Rb2TeAt6 (I4/m)

The starting structure is a guess, made by putting other elements into another crystal's structure, with its cell estimated from like compounds, by learned potentials and a fit to DFT's volumes.

The geometry is from HSE06 (VASP, 450 eV cutoff) under symmetry constraints. Values from r2SCAN (VASP) and the machine-learned potential PET-MAD-S 1.6 follow a separate relaxation.

Computing times, on virtual CPUs of a shared Intel Xeon server
Method | k-points | One run
HSE06 (VASP) | 2×2×2 | 6.7 min on 2 CPUs
r2SCAN (VASP) | 5×5×5 | 5.6 min on 2 CPUs
OFR2 (VASP) | 5×5×5 | 8 min on 1 CPU
r2SCAN+rVV10 (VASP) | 5×5×5 | 17 min on 1 CPU
DD-RSH-CAM (VASP) | 3×3×3 | 5.1 min on 16 CPUs
PET-MAD-S 1.6 | n/a | under 1 s on 1 CPU
One run is the wall time to compute the 9-atom cell from scratch, at fixed geometry with those k-points, plus any analysis of its bands, orbitals and charges, which differs between methods. One run of DD-RSH-CAM (VASP) leaves out the run for its permittivity. Semilocal runs correct the energies, forces and stresses of HSE06 (VASP) for a coarse k-mesh, and a single run's time leaves them out.

Spin-orbit coupling is left out of the properties listed below, though the crystal holds Te. Spin-orbit coupling splits the 6p bands of At by 2 eV or more, so the gaps, masses and densities of states of a method without it are rough. The HSE06 k-mesh is coarse, which can put its gap about 0.05 eV off.

data_Rb2TeAt6
_symmetry_space_group_name_H-M 'I4/m'
_symmetry_Int_Tables_number 87
_cell_length_a 8.309
_cell_length_b 8.309
_cell_length_c 12.632
_cell_angle_alpha 90
_cell_angle_beta 90
_cell_angle_gamma 90
loop_
_atom_site_label
_atom_site_fract_x
_atom_site_fract_y
_atom_site_fract_z
Rb1 0 0.5 0.25
Te1 0 0 0
At1 0 0 0.2405
At2 0.2048 0.3028 0

Rb has 8 At at 3.94 to 4.16 Å; Te has 6 At at 3.04 Å.

At 0 K, PET-MAD-S 1.6 finds a vibration that is very soft or unstable.

Property | HSE06 | r2SCAN | PET-MAD-S 1.6
Band gap (eV) | 1.68 | 1.28 | n/a
Formation energy (eV/atom) | −1.080 | −1.032 | −0.968
Volume per atom (Å³) | 48.45 | 47.87 | 49.63
Harmonic-mean electron mass (m_e) | 0.352 | 0.406 | n/a
Harmonic-mean hole mass (m_e) | 0.78 | n/a | n/a

In HSE06 the gap is indirect; the conduction edge is mainly Te p and At p. PBEsol in the program VASP disagrees on the volume per atom, giving 44.37 Å³.